Relaxed structures: amorphous Ge19As15S66

A learned potential made each cell by melting and quenching, and DFT then relaxed it at 0 K.

A cell of the glass, with its volume free (As14Ge19S65), relaxed in r2SCAN+rVV10:
98
Lattice="13.8748 0 0 0 13.8748 0 0 0 13.8748" pbc="T T T"
S 1.193 3.047 0.065
Ge 5.25 2.281 0.176
S 12.96 11.158 0.172
S 7.391 2.849 0.273
S 3.642 11.011 0.288
Ge 3.199 13.124 0.267
As 2.926 4.464 0.391
S 6.21 6.17 0.598
S 7.048 11.904 1.2
S 13.109 0.486 1.518
S 9.805 9.7 1.454
Ge 1.155 1.572 1.785
S 4.174 3.238 1.866
S 11.877 3.752 1.984
Ge 5.3 10.549 2.029
S 2.682 0.051 2.269
S 1.007 5.913 2.333
S 10.51 6.743 2.346
S 2.051 9.083 2.588
S 9.765 0.134 2.708
Ge 7.712 13.168 2.827
S 7.357 8.344 3.055
Ge 13.638 4.278 3.235
S 6.175 0.891 3.262
As 9.627 8.574 3.387
S 13.033 9.902 3.361
S 1.031 10.69 3.41
Ge 10.839 4.95 3.599
S 1.108 2.596 3.762
Ge 1.191 7.488 3.945
S 4.167 11.581 3.874
S 8.899 4.183 4.319
Ge 5.52 13.116 4.645
S 6.356 8.242 4.814
S 13.199 8.433 4.801
S 7.528 12.064 4.789
Ge 10.187 0.196 4.926
S 11.917 1.562 4.948
S 12.57 5.028 5.041
S 6.059 6.257 5.256
S 2.803 7.196 5.478
S 10.846 11.963 5.557
S 12.8 12.133 6.119
S 8.511 1.03 6.16
S 3.266 3.511 6.17
Ge 9.101 3.166 6.322
S 4.76 0.168 6.561
S 9.486 6.935 6.719
S 2.888 13.225 6.668
Ge 2.54 5.497 6.899
Ge 7.451 6.07 6.991
As 12.386 2.118 7.113
S 8.228 10.084 7.236
S 7.359 3.906 7.521
S 10.83 3.712 7.593
As 3.71 11.369 7.73
S 0.51 5.461 7.801
S 1.781 10.222 8.077
As 9.071 11.935 8.181
As 4.151 3.325 8.26
Ge 12.431 12.633 8.297
S 11.238 0.645 8.367
As 8.944 8.339 8.471
S 4.03 5.593 8.588
S 6.89 7.368 8.707
S 11 11.157 9.184
S 0.425 13.214 9.341
S 2.36 2.609 9.497
Ge 0.968 4.313 9.68
S 3.712 12.198 9.857
As 1.618 11.362 10.039
S 7.687 11.953 10.042
S 12.969 3.363 10.388
S 6.956 1.394 10.653
As 8.752 13.815 10.684
S 11.437 6.31 10.819
S 13.334 9.482 10.863
S 7.374 4.916 11.074
S 1.153 5.73 11.415
S 10.118 2.765 11.843
S 4.523 7.21 11.761
S 12.19 0.249 11.94
Ge 7.91 2.916 11.946
Ge 11.805 8.212 11.882
As 12.919 4.992 11.989
S 9.96 9.449 12.057
S 4.278 3.674 12.419
Ge 5.719 5.499 12.417
S 1.652 13.595 12.566
As 0.416 9.659 12.938
S 8.908 13.441 12.9
S 6.979 9.346 12.995
S 5.022 0.25 13.277
As 10.569 1.038 13.323
Ge 13.53 13.235 13.492
S 13.025 7.915 13.74
As 8.886 8.329 13.711
As 5.229 8.15 13.808

A cell of the glass, with its volume free (As16Ge19S67), relaxed in r2SCAN+rVV10:
102
Lattice="14.1668 0 0 0 14.1668 0 0 0 14.1668" pbc="T T T"
S 13.687 2.479 0.411
As 3.56 12.367 0.392
S 9.904 3.018 0.523
S 12.62 13.544 0.699
S 2.894 5.175 0.939
S 10.729 9.944 0.973
As 7.94 4.016 1.2
S 3.776 0.203 1.432
S 0.293 10.335 1.418
Ge 4.195 6.923 1.455
S 10.985 4.426 1.639
As 9.424 6.073 1.56
Ge 12.457 10.075 2.372
S 6.039 6.235 2.507
S 6.155 11.932 2.679
S 2.8 7.85 2.944
Ge 2.126 5.7 3.002
S 9.012 13.885 3.118
S 14.156 5.203 3.238
Ge 4.746 13.604 3.282
S 0.704 2.13 3.441
S 12.315 8.165 3.492
S 12.312 11.876 3.654
S 11.431 1.873 3.767
S 5.649 1.358 3.97
Ge 7.783 12.334 4.137
S 0.302 0.296 4.195
Ge 5.186 5.856 4.541
S 8.938 10.468 4.499
S 3.284 4.706 4.644
S 3.319 12.515 4.58
Ge 10.007 0.565 4.905
As 0.055 3.665 4.968
S 11.944 3.318 5.13
Ge 10.864 11.346 5.244
S 1.003 8.862 5.5
S 6.688 4.622 5.616
S 9.115 7.301 5.552
Ge 12.984 8.511 5.592
As 2.023 14.089 5.628
S 5.46 7.76 5.699
Ge 6.667 0.872 5.902
S 8.629 1.971 5.983
S 6.969 12.855 6.152
S 12.622 6.453 6.432
S 10.729 13.238 6.426
Ge 7.207 6.612 6.526
S 0.659 12.521 6.525
S 11.742 9.95 6.771
Ge 10.505 6.581 7.122
S 3.639 10.488 7.411
S 5.335 1.507 7.567
Ge 1.953 9.026 7.562
S 9.7 4.652 7.923
S 13.775 1.268 8.126
Ge 1.99 11.795 8.159
S 2.714 7.088 8.258
S 1.438 4.329 8.406
S 6.983 6.735 8.717
As 6.704 2.853 8.801
S 10.355 7.696 9.025
S 0.695 10.158 9.037
As 0.709 6.348 9.074
S 2.585 13.574 9.32
As 8.59 1.282 9.387
Ge 0.029 2.986 9.475
As 8.956 5.996 9.622
As 0.434 14.151 9.844
S 12.485 4.267 10.046
S 7.458 10.326 10.03
S 7.151 13.896 10.096
S 10.558 12.372 10.332
S 5.425 2.703 10.695
S 4.817 8.509 10.708
Ge 8.388 12.197 10.817
S 1.155 1.813 11.009
S 8.978 2.733 11.113
S 1.161 6.161 11.297
S 4.432 11.666 11.392
S 10.66 9.376 11.711
As 6.019 10.074 11.783
As 0.147 8.123 11.906
S 11.751 1.443 11.998
S 13.392 11.323 12.087
Ge 7.063 2.727 12.228
As 11.841 3.719 12.181
As 3.664 7.515 12.404
As 11.148 11.491 12.393
S 4.816 13.09 12.791
S 1.987 8.962 12.959
S 8.145 12.205 13.088
As 13.523 0.695 13.175
S 13.903 3.921 13.18
S 6.863 4.6 13.429
S 1.748 12.894 13.351
S 8.794 14.111 13.515
S 9.512 6.781 13.572
Ge 11.133 8.318 13.602
S 13.133 7.327 13.737
S 7.187 1.154 13.898
S 5.043 8.246 14.082
Ge 14.037 11.978 14.144

A cell of the glass, with its volume free (As14Ge19S65), relaxed in r2SCAN+rVV10:
98
Lattice="14.02 0 0 0 14.02 0 0 0 14.02" pbc="T T T"
S 8.152 8.061 0.165
As 8.471 2.616 0.425
S 5.449 6.037 0.369
S 4.402 11.147 0.495
S 12.837 5.248 0.653
As 11.406 7.064 0.831
S 0.871 13.539 1.085
S 11.304 12.672 1.174
S 0.946 2.992 1.438
S 8.801 4.653 1.445
S 1.34 10.039 1.361
Ge 10.636 0.753 1.645
S 2.068 6.517 1.849
S 4.587 3.169 1.856
S 4.151 1.195 2.047
S 7.39 10.706 1.999
S 8.537 1.206 2.237
Ge 1.88 1.145 2.256
Ge 13.927 6.17 2.335
As 7.435 8.449 2.27
Ge 3.234 10.655 2.339
Ge 13.072 13.325 2.379
S 12.698 8.015 2.467
S 12.206 1.216 3.153
S 9.482 8.614 3.312
S 4.182 9.019 3.55
As 8.908 10.782 3.689
S 3.359 12.452 3.679
Ge 2.585 7.486 3.762
S 13.581 11.843 3.967
S 13.855 4.965 4.231
S 1.258 1.108 4.416
S 7.689 3.738 4.54
Ge 1.4 12.906 4.67
S 0.868 8.508 4.822
S 3.399 5.966 5.146
S 9.191 13.541 5.228
S 6.689 5.352 5.269
S 7.281 10.519 5.289
S 6.915 2.142 5.591
Ge 13.852 6.684 5.651
As 11.384 9.238 6.021
S 11.705 6.995 6.177
As 8.189 6.759 6.297
S 10.082 12.23 6.491
Ge 8.596 1.144 6.69
S 1.345 12.505 6.848
S 10.399 2.459 6.936
As 2.882 7.115 7.036
As 8.342 10.873 7.223
S 6.457 7.872 7.286
S 13.019 10.18 7.279
S 0.865 6.138 7.541
S 4.388 13.511 7.468
As 2.289 0.388 7.625
S 9.752 9.113 7.579
S 8.878 5.597 8.135
S 13.49 2.842 8.399
S 3.811 5.611 8.436
S 7.7 0.088 8.459
As 5.633 1.058 8.569
Ge 11.529 1.735 8.727
S 7.186 4.613 8.704
Ge 5.849 6.413 8.869
S 11.915 13.608 9.106
Ge 13.028 9.377 9.363
S 11.993 7.448 9.71
S 1.406 13.934 9.718
S 2.861 3.001 9.797
S 1.148 8.894 9.776
Ge 0.821 2.053 10.027
As 2.114 10.939 10.014
As 10.151 11.111 10.2
S 4.22 10.184 10.302
S 5.251 0.135 10.613
S 10.457 2.101 10.634
As 3.718 8.026 10.779
S 5.887 7.353 10.908
S 12.323 10.845 10.901
S 9.111 9.299 11.179
As 11.377 0.096 11.308
Ge 4.063 1.859 11.33
Ge 10.846 7.946 11.581
S 9.6 12.714 11.713
S 13.795 2.629 11.932
S 8.341 5.375 11.912
S 5.67 3.216 12.107
S 10.331 5.771 12.125
S 1.519 11.516 12.144
S 2.546 4.734 12.919
S 2.829 1.022 12.964
S 3.067 8.094 12.958
Ge 1.522 2.801 13.315
S 12.154 8.551 13.284
Ge 2.616 10.187 13.528
Ge 4.514 4.111 13.789
S 10.623 2.076 13.871
Ge 7.646 5.902 14.006

A cell of the glass, with its volume free (As16Ge19S67), relaxed in r2SCAN+rVV10:
102
Lattice="14.1911 0 0 0 14.1911 0 0 0 14.1911" pbc="T T T"
S 12.702 6.932 0.186
S 8.147 7.511 0.193
Ge 4.831 11.026 0.235
S 1.363 4.64 0.59
As 10.861 5.704 0.629
S 2.67 11.133 0.787
Ge 11.847 11.435 0.821
S 6.495 1.189 0.919
S 13.757 10.263 0.988
S 10.074 10.158 1.32
Ge 7.471 3.143 1.439
Ge 14.073 5.924 1.618
S 6.345 11.339 1.856
As 2.854 5.593 2.046
S 12.171 13.284 2.017
S 6.131 4.721 2.285
S 9.451 3.145 2.483
S 1.381 7.275 2.585
As 0.186 12.807 2.564
S 2.715 2.452 2.839
S 3.636 13.577 2.845
S 14.021 10.611 2.994
S 13.016 4.636 3.125
S 8.164 7.016 3.534
Ge 4.858 11.808 3.451
S 9.096 13.742 3.485
S 11.61 7.988 3.605
S 3.453 10.1 3.792
S 2.461 4.205 3.868
Ge 4.143 1.207 4.041
Ge 9.672 1.601 4.128
S 6.259 1.889 4.192
As 7.026 5.159 4.308
S 11.87 1.801 4.424
Ge 12.523 6.214 4.604
S 0.208 13.57 4.675
S 5.075 6.205 4.892
Ge 9.876 7.4 4.898
As 10.327 12.431 4.866
Ge 12.29 13.974 5.294
S 5.765 11.856 5.489
S 0.074 6.907 5.827
As 6.107 8.01 5.777
S 10.775 5.571 5.868
Ge 3.974 10.543 5.926
S 3.468 0.772 6.104
S 8.905 2.19 6.144
S 9.499 9.138 6.239
As 6.864 1.187 6.285
S 9.04 12.63 6.72
S 4.297 8.656 7.032
S 13.242 10.67 6.954
S 2.469 11.706 7.063
S 7.169 6.701 7.308
As 1.101 9.908 7.399
S 12.714 0.159 7.487
Ge 4.019 2.404 7.536
S 6.144 2.985 7.512
S 2.871 4.312 7.57
S 13.43 3.97 7.817
Ge 13.684 6.194 7.846
As 8.817 8.021 8.095
Ge 12.932 12.302 8.439
As 9.95 13.726 8.53
S 1.364 1.274 8.774
Ge 1.183 3.499 8.811
S 7.625 9.82 8.934
S 12.038 7.089 9.03
S 1.153 6.902 9.189
S 3.341 1.28 9.369
S 10.991 11.922 9.457
S 7.984 13.451 9.65
S 6.059 8.833 9.785
S 0.505 12.484 9.824
As 1.322 10.405 9.855
S 9.07 2.872 10.067
As 11.276 2.605 10.471
As 13.629 7.326 10.687
S 13.664 9.592 10.86
Ge 8.171 1.034 10.988
S 1.337 4.21 10.973
S 6.823 7.438 11.082
S 5.997 1.332 11.316
S 11.177 0.733 11.764
S 11.906 4.27 11.915
S 0.789 2.592 12.073
S 10.659 8.396 12.105
As 2.758 1.479 12.439
S 7.84 10.702 12.594
S 9.42 0.735 12.82
As 9.526 6.561 12.846
Ge 6.935 8.682 12.936
S 11.388 11.755 12.853
S 4.75 12.628 12.883
As 2.462 12.496 13.161
Ge 5.946 2.367 13.267
Ge 9.897 10.149 13.277
S 3.893 3.205 13.415
S 7.54 3.909 13.501
S 4.858 8.94 13.641
S 11.341 3.718 13.819
S 1.917 0.301 14.177

A cell of the glass, with its volume free (As14Ge19S65), relaxed in r2SCAN+rVV10:
98
Lattice="14.034 0 0 0 14.034 0 0 0 14.034" pbc="T T T"
Ge 12.038 13.083 0.375
As 11.881 7.953 0.543
Ge 4.651 2.579 0.606
S 14.02 12.129 0.623
S 9.627 7.548 0.719
S 3.221 9.587 0.737
S 12.622 5.801 0.826
S 4.272 4.765 0.857
Ge 6.368 5.517 0.892
As 8.274 2.416 0.991
S 2.989 12.804 1.186
As 1.052 13.944 1.519
S 6.466 13.124 1.712
S 7.916 4.377 2.043
S 6.25 7.413 2.074
S 1.081 7.465 2.231
S 11.45 0.057 2.32
S 8.972 10.296 2.58
Ge 4.461 13.709 2.57
S 4.362 1.898 2.712
As 3.096 8.34 2.75
As 11.663 5.61 2.871
Ge 9.534 8.163 2.896
As 1.377 5.348 3.08
S 7.594 13.36 3.399
S 11.669 7.829 3.533
S 5.741 10.127 3.741
S 0.86 13.529 3.749
S 2.175 10.118 3.839
Ge 12.711 13.183 3.968
S 13.396 4.881 4.076
S 12.143 11.027 4.136
Ge 7.644 11.221 4.12
Ge 6.483 6.633 4.165
S 5.75 4.518 4.426
S 8.633 7.01 4.615
S 4.174 13.245 4.743
Ge 3.979 11.018 4.809
S 2.02 5.762 5.209
Ge 4.191 5.494 5.685
S 5.13 7.529 5.707
S 12.126 0.247 5.853
Ge 12.947 10.486 6.163
S 8.411 11.401 6.219
S 13.693 8.361 6.308
S 0.681 11.726 6.676
S 11.932 7.469 6.865
S 3.738 10.482 6.95
S 7.15 10.282 7.345
Ge 13.754 13.635 7.259
S 1.548 0.864 7.604
S 3.715 4.446 7.596
S 11.418 10.688 7.768
As 5.43 11.738 7.791
S 12.701 3.024 8.008
S 9.834 4.862 8.144
S 6.861 6.206 8.33
S 6.866 2.657 8.355
S 0.604 5.85 8.648
Ge 5.566 4.463 8.805
As 11.764 8.654 8.791
S 9.495 8.596 9.054
Ge 11.024 3.476 9.4
S 12.985 13.662 9.362
S 7.46 13.51 9.534
Ge 13.807 4.08 9.643
Ge 0.875 0.714 9.739
S 4.403 1.216 9.827
As 8.405 5.362 9.78
S 4.956 10.896 9.846
S 9.881 1.719 10.189
As 2.006 6.739 10.246
As 6.609 1.508 10.284
S 9.185 7.33 10.614
S 0.98 8.749 10.6
S 1.109 2.686 10.762
S 4.831 4.571 10.949
S 12.093 4.503 11.047
Ge 6.402 12.164 10.971
S 1.85 13.318 11.175
As 5.69 6.645 11.453
Ge 3.703 0.374 11.755
As 9.723 12.255 11.952
S 1.053 5.849 12.107
S 7.891 10.894 12.076
S 12.132 7.892 12.307
Ge 10.285 1.493 12.399
As 0.347 7.99 12.628
S 3.932 7.315 12.715
S 5.269 13.107 12.661
S 12.315 0.616 12.801
S 7.27 6.146 12.998
S 8.752 14.03 12.997
S 3.026 1.899 13.278
S 6.56 2.398 13.534
S 9.808 3.318 13.576
S 4.76 9.037 13.623
S 10.762 11.356 13.785

A cell of the glass, with its volume free (As16Ge19S67), relaxed in r2SCAN+rVV10:
102
Lattice="14.0668 0 0 0 14.0668 0 0 0 14.0668" pbc="T T T"
S 12.636 9.377 0.179
S 9.725 11.151 0.253
S 12.483 2.968 0.479
Ge 3.29 4.518 0.628
As 9.732 5.654 0.668
Ge 10.515 9.15 0.837
Ge 13.652 7.558 0.939
Ge 13.781 4.672 1.015
S 6.75 12.958 1.038
As 5.552 6.465 1.314
S 3.958 1.01 1.424
S 9.618 1.082 1.472
S 7.078 9.347 1.58
S 5.168 4.26 1.789
S 1.57 10.163 1.803
Ge 8.085 11.322 1.757
S 1.486 8.153 1.976
S 1.636 4.383 2.144
S 12.608 6.104 2.311
Ge 7.942 0.034 2.551
As 2.043 1.321 2.61
S 8.464 5.718 2.617
S 10.623 8.915 3.042
S 1.863 13.109 3.038
S 4.618 7.38 3.222
As 4.754 0.387 3.48
Ge 6.049 9.049 3.538
S 6.72 1.549 3.584
S 13.038 0.972 3.734
S 8.759 12.309 3.658
S 5.136 11.07 3.84
Ge 9.162 7.424 3.866
S 13.122 11.238 4.217
S 3.331 1.934 4.398
Ge 0.094 13.2 4.35
S 11.674 3.66 4.599
S 7.574 8.448 5.064
S 8.225 3.764 5.648
As 0.864 4.043 5.573
S 10.447 6.85 5.607
As 12.224 1.762 5.746
Ge 4.294 11.046 5.897
Ge 10.249 4.681 6.019
S 2.409 9.877 6.002
S 13.836 5.97 6.127
As 13.037 11.369 6.487
S 0.377 13.147 6.566
S 3.994 13.161 6.603
S 11.082 12.559 6.721
S 5.67 1.867 6.898
S 14.025 2.455 6.908
S 2.527 4.545 7.057
As 6.168 13.721 7.062
S 5.513 9.793 7.26
As 3.559 8.625 7.566
S 9.024 1.119 7.729
As 7.584 2.901 7.67
As 1.202 6.197 7.871
S 10.095 11.215 7.89
S 10.642 4.415 8.191
S 12.264 7.923 8.29
S 8.762 8.185 8.757
Ge 12.156 5.842 9.125
S 2.635 9.758 9.301
S 6.292 13.423 9.305
S 5.153 6.737 9.436
S 0.076 4.963 9.489
Ge 9.549 1.142 9.908
Ge 10.714 8.253 9.884
Ge 10.805 11.817 9.947
S 12.889 12.632 9.927
S 4.377 2.623 9.969
S 7.488 9.125 10.043
S 11.601 1.976 10.089
Ge 4.634 0.415 10.331
S 3.412 6.348 10.443
S 2.782 13.277 10.402
S 8.177 2.599 10.926
S 9.417 13.238 11
S 11.118 6.38 11.051
Ge 3.198 8.534 11.062
Ge 12.591 0.36 11.239
As 6.516 7.443 11.201
S 10.857 9.995 11.257
S 0.392 1.408 11.865
As 4.933 2.919 12.146
S 5.149 9.017 12.076
S 5.379 0.689 12.431
S 1.511 8.859 12.462
As 2.639 13.492 12.705
As 9.447 3.026 12.771
S 2.814 3.135 13.022
S 0.728 12.273 13.03
S 11.825 0.022 13.304
S 0.065 6.053 13.382
S 3.973 11.719 13.389
S 8.069 4.674 13.552
S 9.334 7.655 13.75
Ge 2.071 10.64 13.715
S 8.54 1.208 13.767
S 3.79 6.531 13.943
As 13.713 1.09 14.019
